Relaxed structures: amorphous Al0.5Sn0.5O1.5N0.17 on GaN

The learned potential PET-MAD made the insulator by melting and quenching. DFT then relaxed each cell, the stacks only partly.

A periodic stack with two interfaces, and hydrogen caps where the channel is cut (Al23Ga120H18N129O76Sn23), relaxed in r2SCAN:
389
Lattice="9.5674 5.5237 0 -9.5674 5.5237 0 0 0 46.487" pbc="T T T"
Ga -4.789 2.823 0.047
Ga 4.812 2.788 0.046
Ga -3.212 5.545 0.031
Ga 3.206 5.553 0.046
Ga 6.399 5.581 0.012
Ga -1.622 8.323 0.076
Ga 1.588 8.307 0.078
N 3.167 1.905 0.58
N -1.594 4.648 0.601
N 4.802 4.623 0.644
N 1.584 4.651 0.618
N 7.989 4.652 0.62
N -3.213 1.886 0.659
N -0.014 1.92 0.653
N -7.942 4.62 0.652
N -4.81 4.651 0.666
N -3.204 7.381 0.693
N -0.014 7.406 0.669
N 3.196 7.395 0.655
Ga -3.189 1.848 2.598
Ga 0 1.853 2.576
Ga 3.179 1.85 2.568
Ga -7.969 4.61 2.587
Ga -4.791 4.611 2.602
Ga -1.592 4.605 2.571
Ga 1.59 4.605 2.576
Ga 4.79 4.606 2.598
Ga 7.98 4.615 2.576
Ga -3.192 7.365 2.62
Ga -0.002 7.367 2.61
Ga 3.191 7.371 2.606
N 0 0 3.237
N -4.784 2.762 3.237
N -1.595 2.762 3.237
N 1.595 2.762 3.237
N 4.784 2.762 3.237
N -6.378 5.524 3.237
N -3.189 5.524 3.237
N 0 5.524 3.237
N 3.189 5.524 3.237
N 6.378 5.524 3.237
N -1.595 8.286 3.237
N 1.595 8.286 3.237
Ga 0 0 5.194
Ga -4.784 2.762 5.194
Ga -1.595 2.762 5.194
Ga 1.595 2.762 5.194
Ga 4.784 2.762 5.194
Ga -6.378 5.524 5.194
Ga -3.189 5.524 5.194
Ga 0 5.524 5.194
Ga 3.189 5.524 5.194
Ga 6.378 5.524 5.194
Ga -1.595 8.286 5.194
Ga 1.595 8.286 5.194
N -3.189 1.841 5.835
N 0 1.841 5.835
N 3.189 1.841 5.835
N -7.973 4.603 5.835
N -4.784 4.603 5.835
N -1.595 4.603 5.835
N 1.595 4.603 5.835
N 4.784 4.603 5.835
N 7.973 4.603 5.835
N -3.189 7.365 5.835
N 0 7.365 5.835
N 3.189 7.365 5.835
Ga -3.189 1.841 7.791
Ga 0 1.841 7.791
Ga 3.189 1.841 7.791
Ga -7.973 4.603 7.791
Ga -4.784 4.603 7.791
Ga -1.595 4.603 7.791
Ga 1.595 4.603 7.791
Ga 4.784 4.603 7.791
Ga 7.973 4.603 7.791
Ga -3.189 7.365 7.791
Ga 0 7.365 7.791
Ga 3.189 7.365 7.791
N 0 0 8.432
N -4.784 2.762 8.432
N -1.595 2.762 8.432
N 1.595 2.762 8.432
N 4.784 2.762 8.432
N -6.378 5.524 8.432
N -3.189 5.524 8.432
N 0 5.524 8.432
N 3.189 5.524 8.432
N 6.378 5.524 8.432
N -1.595 8.286 8.432
N 1.595 8.286 8.432
Ga 0 0 10.389
Ga -4.784 2.762 10.389
Ga -1.595 2.762 10.389
Ga 1.595 2.762 10.389
Ga 4.784 2.762 10.389
Ga -6.378 5.524 10.389
Ga -3.189 5.524 10.389
Ga 0 5.524 10.389
Ga 3.189 5.524 10.389
Ga 6.378 5.524 10.389
Ga -1.595 8.286 10.389
Ga 1.595 8.286 10.389
N -3.189 1.841 11.029
N 0 1.841 11.029
N 3.189 1.841 11.029
N -7.973 4.603 11.029
N -4.784 4.603 11.029
N -1.595 4.603 11.029
N 1.595 4.603 11.029
N 4.784 4.603 11.029
N 7.973 4.603 11.029
N -3.189 7.365 11.029
N 0 7.365 11.029
N 3.189 7.365 11.029
H -3.189 1.841 12.049
H 0 1.841 12.049
H 3.189 1.841 12.049
H -7.973 4.603 12.049
H -1.595 4.603 12.049
H 4.784 4.603 12.049
H -3.189 7.365 12.049
H 0 7.365 12.049
H 3.189 7.365 12.049
H -3.189 1.841 16.009
H 0 1.841 16.009
H 3.189 1.841 16.009
H -7.973 4.603 16.009
H -1.595 4.603 16.009
H 4.784 4.603 16.009
H -3.189 7.365 16.009
H 0 7.365 16.009
H 3.189 7.365 16.009
N -3.189 1.841 17.029
N 0 1.841 17.029
N 3.189 1.841 17.029
N -7.973 4.603 17.029
N -4.784 4.603 17.029
N -1.595 4.603 17.029
N 1.595 4.603 17.029
N 4.784 4.603 17.029
N 7.973 4.603 17.029
N -3.189 7.365 17.029
N 0 7.365 17.029
N 3.189 7.365 17.029
Ga 0 0 17.669
Ga -4.784 2.762 17.669
Ga -1.595 2.762 17.669
Ga 1.595 2.762 17.669
Ga 4.784 2.762 17.669
Ga -6.378 5.524 17.669
Ga -3.189 5.524 17.669
Ga 0 5.524 17.669
Ga 3.189 5.524 17.669
Ga 6.378 5.524 17.669
Ga -1.595 8.286 17.669
Ga 1.595 8.286 17.669
N 0 0 19.626
N -4.784 2.762 19.626
N -1.595 2.762 19.626
N 1.595 2.762 19.626
N 4.784 2.762 19.626
N -6.378 5.524 19.626
N -3.189 5.524 19.626
N 0 5.524 19.626
N 3.189 5.524 19.626
N 6.378 5.524 19.626
N -1.595 8.286 19.626
N 1.595 8.286 19.626
Ga -3.189 1.841 20.266
Ga 0 1.841 20.266
Ga 3.189 1.841 20.266
Ga -7.973 4.603 20.266
Ga -4.784 4.603 20.266
Ga -1.595 4.603 20.266
Ga 1.595 4.603 20.266
Ga 4.784 4.603 20.266
Ga 7.973 4.603 20.266
Ga -3.189 7.365 20.266
Ga 0 7.365 20.266
Ga 3.189 7.365 20.266
N -3.189 1.841 22.223
N 0 1.841 22.223
N 3.189 1.841 22.223
N -7.973 4.603 22.223
N -4.784 4.603 22.223
N -1.595 4.603 22.223
N 1.595 4.603 22.223
N 4.784 4.603 22.223
N 7.973 4.603 22.223
N -3.189 7.365 22.223
N 0 7.365 22.223
N 3.189 7.365 22.223
Ga 0 0 22.863
Ga -4.784 2.762 22.863
Ga -1.595 2.762 22.863
Ga 1.595 2.762 22.863
Ga 4.784 2.762 22.863
Ga -6.378 5.524 22.863
Ga -3.189 5.524 22.863
Ga 0 5.524 22.863
Ga 3.189 5.524 22.863
Ga 6.378 5.524 22.863
Ga -1.595 8.286 22.863
Ga 1.595 8.286 22.863
N 0 0 24.82
N -4.784 2.762 24.82
N -1.595 2.762 24.82
N 1.595 2.762 24.82
N 4.784 2.762 24.82
N -6.378 5.524 24.82
N -3.189 5.524 24.82
N 0 5.524 24.82
N 3.189 5.524 24.82
N 6.378 5.524 24.82
N -1.595 8.286 24.82
N 1.595 8.286 24.82
Ga 3.201 7.354 25.424
Ga 0.002 1.835 25.473
Ga 3.187 1.843 25.467
Ga -7.965 4.599 25.454
Ga -4.795 4.607 25.468
Ga -1.591 4.603 25.469
Ga 1.601 4.609 25.504
Ga 4.789 4.596 25.475
Ga 7.966 4.598 25.47
Ga 6.384 7.345 25.471
Ga -3.205 7.361 25.463
Ga -0.001 7.364 25.456
N 3.252 7.313 27.33
N 3.152 1.836 27.404
N 4.806 4.543 27.4
N -4.826 4.59 27.426
N -1.586 4.576 27.421
N -3.243 7.31 27.412
N 6.407 7.279 27.43
N 0.005 7.359 27.406
N -1.601 10.063 27.416
N 1.618 10.077 27.389
N 0.003 1.787 27.45
N 1.61 4.61 27.502
Ga -1.598 2.709 28.033
Ga -3.225 5.473 28.029
Ga -1.638 8.21 28.009
Ga 1.668 8.227 27.956
Ga 4.805 8.244 27.978
Ga 0.015 10.956 28.022
Ga 1.578 2.741 28.069
Ga 6.377 5.425 28.136
Ga -6.423 5.532 28.093
Ga -0.007 5.549 28.099
Ga 3.274 5.521 28.098
Ga -4.825 8.249 28.095
O 2.054 7.881 29.72
O -4.479 2.783 29.795
O -1.878 7.877 29.849
O -0.022 10.535 29.815
O -1.628 2.849 29.913
O 4.377 2.789 29.913
O 6.439 4.923 29.95
O -3.162 5.309 29.897
O 3.825 5.654 29.855
O -6.808 5.881 29.867
O 1.408 2.765 30.003
N -0.129 5.716 30.041
Al -3.148 3.642 30.731
Al -1.872 6.254 30.715
Al 0.945 7.069 30.827
Al 2.924 2.037 30.854
Sn -0.074 3.824 30.879
Al 4.77 4.379 30.908
Sn -1.536 9.591 30.969
Sn 3.807 7.405 31.142
Sn -8.051 4.708 31.225
O 0.196 8.511 31.454
O -1.817 4.441 31.802
O 3.25 3.572 31.9
O 2.101 6.345 31.92
O 3.004 9.105 31.935
O 6.281 3.627 32.102
O 4.741 5.811 32.149
O -4.022 3.029 32.17
O -7.325 6.41 32.201
O -0.475 10.71 32.318
O -1.746 6.823 32.437
O 0.567 4.303 32.796
Al 2.336 4.807 32.805
O -4.649 6.468 33.011
Sn -3.326 7.777 33.532
Al -6.278 6.251 33.65
Sn -1.171 5.233 33.667
Sn -4.442 3.78 33.948
Al 8.628 5.092 33.986
O 6.951 5.665 33.997
Sn 4.952 5.435 34.129
O 3.046 5.119 34.371
O -5.999 4.733 34.543
O -0.488 1.189 34.567
Al -2.4 1.775 34.624
N -2.349 3.775 34.561
O 5.27 7.399 34.669
O 2.65 1.883 34.771
O -2.384 6.648 34.904
O -0.705 9.183 34.92
O 5.575 3.568 35.031
O 0.1 6.049 35.251
Sn 1.022 1.641 35.769
O 0.183 3.522 35.967
Sn -1.031 7.629 36.026
Al -1.612 3.536 36.269
O -2.226 1.906 36.356
Al 5.665 3.51 36.892
Sn 1.009 5.211 36.971
O -4.386 5.112 37.214
N -8.076 5.906 37.254
O 5.9 5.199 37.378
O -2.416 8.114 37.418
O 4.228 2.584 37.504
N 2.969 5.228 37.594
Sn -6.033 6.086 37.744
O -0.104 6.892 37.717
Al 6.919 6.563 37.812
O -1.734 4.133 37.877
O -1.016 1.28 38.496
O 0.802 3.812 38.489
O 5.605 7.748 38.465
Sn 4.13 6.391 38.831
Sn 2.861 3.45 38.912
Sn -3.537 4.328 38.905
Al 0.779 0.772 39.097
Al -0.711 2.998 39.158
O 2.477 1.549 39.261
Sn -1.444 7.34 39.302
N -5.365 5.054 39.768
O 2.657 7.484 40.03
O -1.703 9.149 40.002
O 1.012 10.307 40.005
O 5.272 5.492 40.1
N -2.88 6.082 40.073
O 0.285 2.076 40.338
O 4.525 2.74 40.281
O -2.029 3.498 40.26
O 2.753 4.789 40.426
O -0.101 6.129 40.443
Sn 2.677 9.5 40.609
Al -4.59 6.61 40.69
Al 1.643 6.129 40.8
Al 4.63 4.259 41.167
Sn -1.725 4.961 41.619
Sn -1.53 9.964 41.804
Al 0.171 2.03 42.064
O -1.422 1.014 42.258
O 1.784 1.277 42.425
O 6.122 4.138 42.367
O -0.005 3.846 42.464
O -4.63 6.547 42.538
N -6.445 3.845 42.621
O -3.333 3.911 42.603
O 1.743 6.191 42.588
N 0.003 8.968 42.633
O 3.686 3.932 42.702
O 4.87 6.567 42.711
O -1.738 6.634 42.751
Sn -2.973 1.936 43.425
Sn 3.255 2.086 43.524
Al -4.715 4.715 43.633
Al 1.163 4.702 43.59
Sn 3.199 7.437 43.564
Sn 1.378 10.217 43.584
Al 4.947 4.851 43.737
Al -0.327 7.436 43.724
Al -3.147 7.18 43.841
O -4.874 3.044 44.643
O 1.873 3.309 44.564
O -6.12 5.741 44.567
O 0.183 5.808 44.607
O -4.547 8.351 44.609
N 0.479 0.499 44.693
O -1.737 2.775 44.655
O -3.501 5.659 44.698
O 3.469 5.7 44.695
O 6.277 5.682 44.655
O 1.546 8.18 44.671
O -1.742 7.976 44.751
Ga 0.035 0.069 46.396
Ga 1.544 2.807 46.402
Ga -1.612 2.782 46.458
Ga -6.393 5.58 46.459
Ga -0.007 5.589 46.474

A periodic stack with two interfaces, and hydrogen caps where the channel is cut (Al23Ga120H18N129O76Sn23), relaxed in r2SCAN:
389
Lattice="9.5674 5.5237 0 -9.5674 5.5237 0 0 0 46.194" pbc="T T T"
Ga 0.026 5.482 0.025
Ga 4.842 8.243 0.029
Ga -6.346 5.514 0.082
Ga -3.189 5.486 0.065
Ga -1.576 8.238 0.06
Ga -0.012 10.982 0.099
N -3.127 1.811 0.625
N 0.046 1.788 0.639
N -1.563 4.546 0.627
N 1.624 4.568 0.598
N 4.776 4.581 0.616
N 0.054 7.341 0.618
N 3.207 7.337 0.608
N -4.778 4.556 0.657
N -6.368 7.354 0.657
N -3.191 7.351 0.655
N -1.606 10.077 0.672
N 1.616 10.104 0.677
Ga -3.176 1.838 2.581
Ga 0.006 1.841 2.594
Ga 3.19 1.847 2.6
Ga -4.784 4.594 2.61
Ga -1.589 4.59 2.587
Ga 1.606 4.6 2.572
Ga 4.779 4.602 2.57
Ga 7.964 4.599 2.614
Ga -3.196 7.369 2.602
Ga 0.012 7.363 2.593
Ga 3.189 7.357 2.574
Ga 1.598 10.121 2.618
N 0 0 3.237
N -4.784 2.762 3.237
N -1.595 2.762 3.237
N 1.595 2.762 3.237
N 4.784 2.762 3.237
N -6.378 5.524 3.237
N -3.189 5.524 3.237
N 0 5.524 3.237
N 3.189 5.524 3.237
N 6.378 5.524 3.237
N -1.595 8.286 3.237
N 1.595 8.286 3.237
Ga 0 0 5.194
Ga -4.784 2.762 5.194
Ga -1.595 2.762 5.194
Ga 1.595 2.762 5.194
Ga 4.784 2.762 5.194
Ga -6.378 5.524 5.194
Ga -3.189 5.524 5.194
Ga 0 5.524 5.194
Ga 3.189 5.524 5.194
Ga 6.378 5.524 5.194
Ga -1.595 8.286 5.194
Ga 1.595 8.286 5.194
N -3.189 1.841 5.835
N 0 1.841 5.835
N 3.189 1.841 5.835
N -7.973 4.603 5.835
N -4.784 4.603 5.835
N -1.595 4.603 5.835
N 1.595 4.603 5.835
N 4.784 4.603 5.835
N 7.973 4.603 5.835
N -3.189 7.365 5.835
N 0 7.365 5.835
N 3.189 7.365 5.835
Ga -3.189 1.841 7.792
Ga 0 1.841 7.792
Ga 3.189 1.841 7.792
Ga -7.973 4.603 7.792
Ga -4.784 4.603 7.792
Ga -1.595 4.603 7.792
Ga 1.595 4.603 7.792
Ga 4.784 4.603 7.792
Ga 7.973 4.603 7.792
Ga -3.189 7.365 7.792
Ga 0 7.365 7.792
Ga 3.189 7.365 7.792
N 0 0 8.432
N -4.784 2.762 8.432
N -1.595 2.762 8.432
N 1.595 2.762 8.432
N 4.784 2.762 8.432
N -6.378 5.524 8.432
N -3.189 5.524 8.432
N 0 5.524 8.432
N 3.189 5.524 8.432
N 6.378 5.524 8.432
N -1.595 8.286 8.432
N 1.595 8.286 8.432
Ga 0 0 10.389
Ga -4.784 2.762 10.389
Ga -1.595 2.762 10.389
Ga 1.595 2.762 10.389
Ga 4.784 2.762 10.389
Ga -6.378 5.524 10.389
Ga -3.189 5.524 10.389
Ga 0 5.524 10.389
Ga 3.189 5.524 10.389
Ga 6.378 5.524 10.389
Ga -1.595 8.286 10.389
Ga 1.595 8.286 10.389
N -3.189 1.841 11.029
N 0 1.841 11.029
N 3.189 1.841 11.029
N -7.973 4.603 11.029
N -4.784 4.603 11.029
N -1.595 4.603 11.029
N 1.595 4.603 11.029
N 4.784 4.603 11.029
N 7.973 4.603 11.029
N -3.189 7.365 11.029
N 0 7.365 11.029
N 3.189 7.365 11.029
H -3.189 1.841 12.049
H 0 1.841 12.049
H 3.189 1.841 12.049
H -7.973 4.603 12.049
H -1.595 4.603 12.049
H 4.784 4.603 12.049
H -3.189 7.365 12.049
H 0 7.365 12.049
H 3.189 7.365 12.049
H -3.189 1.841 16.009
H 0 1.841 16.009
H 3.189 1.841 16.009
H -7.973 4.603 16.009
H -1.595 4.603 16.009
H 4.784 4.603 16.009
H -3.189 7.365 16.009
H 0 7.365 16.009
H 3.189 7.365 16.009
N -3.189 1.841 17.029
N 0 1.841 17.029
N 3.189 1.841 17.029
N -7.973 4.603 17.029
N -4.784 4.603 17.029
N -1.595 4.603 17.029
N 1.595 4.603 17.029
N 4.784 4.603 17.029
N 7.973 4.603 17.029
N -3.189 7.365 17.029
N 0 7.365 17.029
N 3.189 7.365 17.029
Ga 0 0 17.669
Ga -4.784 2.762 17.669
Ga -1.595 2.762 17.669
Ga 1.595 2.762 17.669
Ga 4.784 2.762 17.669
Ga -6.378 5.524 17.669
Ga -3.189 5.524 17.669
Ga 0 5.524 17.669
Ga 3.189 5.524 17.669
Ga 6.378 5.524 17.669
Ga -1.595 8.286 17.669
Ga 1.595 8.286 17.669
N 0 0 19.626
N -4.784 2.762 19.626
N -1.595 2.762 19.626
N 1.595 2.762 19.626
N 4.784 2.762 19.626
N -6.378 5.524 19.626
N -3.189 5.524 19.626
N 0 5.524 19.626
N 3.189 5.524 19.626
N 6.378 5.524 19.626
N -1.595 8.286 19.626
N 1.595 8.286 19.626
Ga -3.189 1.841 20.266
Ga 0 1.841 20.266
Ga 3.189 1.841 20.266
Ga -7.973 4.603 20.266
Ga -4.784 4.603 20.266
Ga -1.595 4.603 20.266
Ga 1.595 4.603 20.266
Ga 4.784 4.603 20.266
Ga 7.973 4.603 20.266
Ga -3.189 7.365 20.266
Ga 0 7.365 20.266
Ga 3.189 7.365 20.266
N -3.189 1.841 22.223
N 0 1.841 22.223
N 3.189 1.841 22.223
N -7.973 4.603 22.223
N -4.784 4.603 22.223
N -1.595 4.603 22.223
N 1.595 4.603 22.223
N 4.784 4.603 22.223
N 7.973 4.603 22.223
N -3.189 7.365 22.223
N 0 7.365 22.223
N 3.189 7.365 22.223
Ga 0 0 22.863
Ga -4.784 2.762 22.863
Ga -1.595 2.762 22.863
Ga 1.595 2.762 22.863
Ga 4.784 2.762 22.863
Ga -6.378 5.524 22.863
Ga -3.189 5.524 22.863
Ga 0 5.524 22.863
Ga 3.189 5.524 22.863
Ga 6.378 5.524 22.863
Ga -1.595 8.286 22.863
Ga 1.595 8.286 22.863
N 0 0 24.82
N -4.784 2.762 24.82
N -1.595 2.762 24.82
N 1.595 2.762 24.82
N 4.784 2.762 24.82
N -6.378 5.524 24.82
N -3.189 5.524 24.82
N 0 5.524 24.82
N 3.189 5.524 24.82
N 6.378 5.524 24.82
N -1.595 8.286 24.82
N 1.595 8.286 24.82
Ga 3.181 1.841 25.452
Ga -3.189 1.853 25.472
Ga 0.001 1.851 25.456
Ga -7.979 4.608 25.467
Ga -4.785 4.609 25.478
Ga -1.601 4.607 25.462
Ga 1.604 4.597 25.478
Ga 4.794 4.603 25.47
Ga 7.969 4.609 25.455
Ga -3.192 7.366 25.481
Ga -0.017 7.376 25.465
Ga 3.185 7.375 25.471
N 3.151 1.837 27.374
N -3.21 1.92 27.426
N -0.008 1.898 27.382
N -4.811 4.64 27.448
N -1.611 4.65 27.408
N 4.815 4.624 27.424
N 7.955 4.667 27.383
N -3.221 7.377 27.435
N -0.079 7.407 27.416
N 3.15 7.421 27.446
N 1.553 10.148 27.433
N 1.631 4.619 27.457
Ga -0.046 0.073 28.011
Ga 4.744 2.751 28.036
Ga 0.003 5.55 27.974
Ga -6.42 5.551 28.035
Ga 3.231 5.577 28.027
Ga 1.509 8.307 28.035
Ga -4.809 2.817 28.09
Ga -1.587 2.813 28.057
Ga 1.594 2.754 28.107
Ga -3.204 5.554 28.085
Ga 6.399 5.596 28.055
Ga -1.677 8.376 28.116
O 4.234 2.712 29.802
O 0.1 5.607 29.821
O -2.145 8.707 29.839
O -0.108 0.226 29.862
O 1.587 2.478 29.942
O -1.205 3.023 29.851
O -3.211 5.358 29.947
O -6.519 5.458 29.941
O 3.647 5.69 29.863
O 6.499 6.036 29.886
O 1.124 8.335 29.893
O 4.711 8.315 29.983
Al 3.929 4.175 30.701
Al 5.004 6.67 30.803
Al 0.013 2.087 30.867
Al 0.752 6.85 30.924
Sn 1.296 10.129 30.938
Al 2.949 1.759 31.046
Sn -1.433 4.788 31.004
Sn -4.821 4.521 31.195
Sn 7.385 4.623 31.167
O 5.264 4.895 31.654
O 1.275 0.959 31.88
O -0.794 6.678 31.879
O -0.043 3.616 32.03
O -2.993 3.943 32.02
O 2.089 6.769 31.99
O 3.336 3.284 32.058
O -5.444 6.28 32.091
O -1.41 1.374 32.234
O 2.821 9.414 32.162
N -0.365 9.801 32.228
O 5.24 7.367 32.45
O -2.871 8.887 32.894
Al -2.58 2.526 33.1
Al 4.882 3.772 33.14
Al -0.112 0.527 33.17
Al 2.331 7.991 33.168
Sn -1.053 8.099 33.362
Al 0.168 3.537 33.827
Al -5.272 6.407 33.879
O -3.859 5.498 34.071
Al 4.796 6.774 34.082
O 0.67 1.853 34.186
O -1.599 3.744 34.25
O 0.843 7.93 34.21
O 4.254 2.595 34.348
O 4.377 5.1 34.264
O 3.496 7.915 34.53
O 6.491 7.019 34.566
N 1.305 4.68 34.669
O 9.007 5.309 34.736
O -1.325 6.61 34.727
Al -2.444 5.208 34.946
O -6.268 5.748 35.202
Sn 3.016 3.878 35.446
Sn 0.549 6.292 35.609
Sn -8.37 6.108 35.822
Sn 7.456 5.875 35.98
Al 2.8 8.643 36.109
O -2.449 9.456 36.112
O 1.535 9.792 36.407
O 2.068 2.272 36.507
O -3.067 5.435 36.633
O 2.13 7.08 36.692
Sn -5.054 5.763 36.912
O -0.482 1.105 37.003
O -5.274 3.628 36.984
O -0.409 5.714 37.213
O -4.64 7.772 37.174
O 6.07 6.414 37.301
N 3.353 4.484 37.369
O -2.154 3.397 37.756
Sn -2.875 8.541 37.783
Al 2.745 6.038 38.003
Al -1.859 5.265 38.059
Sn -4.055 2.526 38.242
Sn 2.952 2.693 38.308
N -6.348 6.152 38.514
Sn -0.728 2.21 38.682
O -2.66 6.761 38.918
O 3.794 7.122 38.995
N -1.163 8.985 39.053
O 1.006 3.118 39.247
O 1.548 5.836 39.303
N 6.911 4.208 39.576
O -4.224 4.101 39.694
O -0.565 0.498 39.837
O -1.221 4.512 39.802
O -2.586 2.052 39.883
Al 0.123 9.91 40.061
Sn -6.051 5.016 40.162
N 1.858 9.318 40.212
Al 0.537 4.59 40.34
Sn 2.288 7.329 40.525
Al -2.684 3.791 40.619
Al 7.234 5.909 40.582
Sn -2.166 7.959 40.64
O 1.133 5.859 41.649
O -1.887 6.265 41.617
O 5.726 5.935 41.731
O -5.458 6.153 41.672
O -0.597 9.225 41.655
O 0.338 3.427 41.965
O 3.511 7.698 41.985
O 3.206 3.583 42.163
O -1.389 0.826 42.252
O -2.829 3.502 42.288
O -3.158 8.804 42.331
O -8.214 6.24 42.608
Al -0.021 1.935 42.941
Sn 4.854 4.495 43.047
Sn -6.369 7.212 43.074
Sn -3.071 1.788 43.205
Sn 1.564 4.605 43.17
Sn -1.601 9.871 43.283
Sn -1.747 6.224 43.526
Al -7.963 4.798 43.713
Al 3.287 7.487 43.654
N 3.146 5.643 44.131
O -1.314 2.309 44.307
O 1.512 2.757 44.262
O 4.49 2.771 44.323
O -0.037 5.427 44.324
N 6.409 5.381 44.268
O 1.996 8.599 44.277
O -6.572 5.63 44.441
O 4.862 7.948 44.374
O -1.46 8.082 44.381
O -3.261 5.511 44.458
O 0.007 10.503 44.465
Ga -1.518 2.699 46.125
Ga 3.21 5.494 46.08
Ga 1.614 2.718 46.162
Ga 6.381 5.48 46.17
Ga -4.787 8.255 46.166
Ga 1.636 8.298 46.179
